Relaxed structures: Fm-3m KF(100) on Pnma CaTiO3(010)

2 cells of KF(100) on 1 of CaTiO3(010), with [010] along [001]; the film is strained by +3.2% and +1.6% in the plane and −0.6% along its normal. The learned potential PET-MAD placed the film on the substrate, for up to three pairs of terminations. DFT then relaxed up to 6 Å on each side of the interface, with the rest of the substrate held and the rest of the film rigid, and the same atoms of each slab alone.

The interface (10 Ca, 14 F, 14 K, 30 O and 10 Ti atoms), relaxed in r2SCAN+rVV10:
78
Lattice="5.3625 0 0 0 5.4441 0 0 0 48" pbc="T T F"
O 3.027 2.587 6.533
O 5.021 5.307 6.533
Ca 2.774 0.259 6.743
Ca 5.277 2.984 6.743
O 1.096 1.595 8.149
O 1.587 4.319 8.149
Ti 0.003 0.055 8.385
Ti 2.682 2.776 8.384
O 3.775 1.091 8.698
O 4.27 3.814 8.697
O 0.396 0.098 10.344
O 2.286 2.821 10.345
Ca 5.337 2.506 10.37
Ca 2.708 5.226 10.37
O 3.803 1.143 11.927
O 4.24 3.865 11.927
Ti 0 0 12.232
Ti 2.681 2.722 12.232
O 1.122 1.579 12.536
O 1.559 4.302 12.536
Ca 2.637 0.225 14.136
O 3.089 2.623 14.136
Ca 0.044 2.947 14.136
O 4.954 5.345 14.136
O 1.122 1.579 15.738
O 1.559 4.302 15.738
Ti 0 0 16.041
Ti 2.681 2.722 16.041
O 3.803 1.143 16.346
O 4.24 3.865 16.346
O 0.408 0.099 17.947
Ca 5.319 2.497 17.947
O 2.273 2.821 17.947
Ca 2.725 5.219 17.947
O 3.799 1.158 19.539
O 4.246 3.881 19.538
Ti 2.664 2.665 19.834
Ti 0.016 5.386 19.834
O 1.112 1.608 20.148
O 1.572 4.33 20.147
O 3.06 2.643 21.743
O 4.987 5.364 21.743
Ca 2.634 0.181 21.832
Ca 0.049 2.902 21.832
O 1.222 1.456 23.418
O 1.463 4.178 23.418
Ti 5.311 0.077 23.6
Ti 2.736 2.799 23.6
O 3.885 1.21 23.822
O 4.162 3.932 23.823
F 2.562 2.713 25.697
K 5.354 2.681 25.715
F 0.124 5.436 25.697
K 2.694 5.403 25.715
K 2.682 2.691 28.344
K 0.024 5.413 28.344
F 5.36 2.693 28.355
F 2.708 5.415 28.355
K 0.014 2.69 30.965
F 2.696 2.69 30.965
F 0.014 5.412 30.965
K 2.696 5.412 30.965
F 0.014 2.69 33.587
K 2.696 2.69 33.587
K 0.014 5.412 33.587
F 2.696 5.412 33.587
K 0.014 2.69 36.208
F 2.696 2.69 36.208
F 0.014 5.412 36.208
K 2.696 5.412 36.208
F 0.013 2.692 38.845
K 2.705 2.698 38.833
K 0.024 5.42 38.833
F 2.695 5.414 38.845
F 2.693 2.688 41.437
F 0.012 5.41 41.437
K 0.013 2.69 41.457
K 2.695 5.412 41.457

The strained slab of Fm-3m KF(100) alone (14 F and 14 K atoms), relaxed in r2SCAN+rVV10:
28
Lattice="5.3625 0 0 0 5.4441 0 0 0 28.8" pbc="T T F"
K 0.037 2.682 6.53
F 2.718 2.681 6.548
F 0.037 5.403 6.548
K 2.718 5.404 6.53
F 0.036 2.682 9.148
F 2.718 5.404 9.148
K 2.719 2.682 9.157
K 0.037 5.404 9.157
K 0.038 2.681 11.778
F 2.719 2.681 11.778
F 0.038 5.403 11.778
K 2.719 5.403 11.778
F 0.038 2.681 14.4
K 2.719 2.681 14.4
K 0.038 5.403 14.4
F 2.719 5.403 14.4
K 0.038 2.681 17.021
F 2.719 2.681 17.021
F 0.038 5.403 17.021
K 2.719 5.403 17.021
K 2.728 2.689 19.646
K 0.047 5.411 19.646
F 0.037 2.683 19.658
F 2.718 5.405 19.658
F 2.717 2.679 22.25
F 0.036 5.401 22.25
K 0.037 2.681 22.27
K 2.718 5.403 22.27

The interface (10 Ca, 14 F, 14 K, 30 O and 10 Ti atoms), relaxed in r2SCAN+rVV10:
78
Lattice="5.3625 0 0 0 5.4441 0 0 0 50.4" pbc="T T F"
O 3.849 1.16 7.44
O 4.197 3.883 7.437
Ti 5.262 0.09 7.796
Ti 2.783 2.813 7.796
O 1.206 1.425 7.962
O 1.479 4.148 7.963
Ca 2.592 0.178 9.465
Ca 0.092 2.899 9.465
O 3.115 2.633 9.602
O 4.931 5.353 9.601
O 1.131 1.59 11.177
O 1.552 4.312 11.179
Ti 2.668 2.653 11.517
Ti 0.013 5.375 11.518
O 3.813 1.172 11.82
O 4.233 3.894 11.821
O 0.408 0.099 13.387
Ca 5.319 2.497 13.387
O 2.273 2.821 13.387
Ca 2.725 5.219 13.387
O 3.803 1.143 14.988
O 4.24 3.865 14.988
Ti 0 0 15.292
Ti 2.681 2.722 15.292
O 1.122 1.579 15.596
O 1.559 4.302 15.596
Ca 2.637 0.225 17.197
O 3.089 2.623 17.197
Ca 0.044 2.947 17.197
O 4.954 5.345 17.197
O 1.122 1.579 18.798
O 1.559 4.302 18.798
Ti 0 0 19.102
Ti 2.681 2.722 19.102
O 3.803 1.143 19.406
O 4.24 3.865 19.406
O 0.401 0.097 20.998
Ca 5.329 2.5 20.973
O 2.281 2.819 20.998
Ca 2.715 5.222 20.973
O 3.78 1.102 22.632
O 4.265 3.824 22.632
Ti 5.362 0.051 22.939
Ti 2.682 2.773 22.939
O 1.094 1.6 23.191
O 1.589 4.322 23.191
Ca 2.744 0.257 24.647
Ca 5.301 2.978 24.647
O 3.027 2.597 24.807
O 5.019 5.319 24.807
F 2.609 0.155 27.068
F 0.076 2.877 27.067
K 5.325 0.186 27.255
K 2.723 2.909 27.255
K 2.673 0.151 29.808
K 0.021 2.873 29.808
F 5.354 0.147 29.856
F 2.702 2.869 29.856
K 0.007 0.147 32.447
F 2.688 0.147 32.447
F 0.007 2.869 32.447
K 2.688 2.869 32.447
F 0.007 0.147 35.069
K 2.688 0.147 35.069
K 0.007 2.869 35.069
F 2.688 2.869 35.069
K 0.007 0.147 37.69
F 2.688 0.147 37.69
F 0.007 2.869 37.69
K 2.688 2.869 37.69
F 0.006 0.148 40.327
K 2.698 0.155 40.315
K 0.016 2.877 40.315
F 2.687 2.87 40.327
K 0.006 0.147 42.939
F 2.686 0.144 42.919
F 0.005 2.866 42.919
K 2.687 2.869 42.939
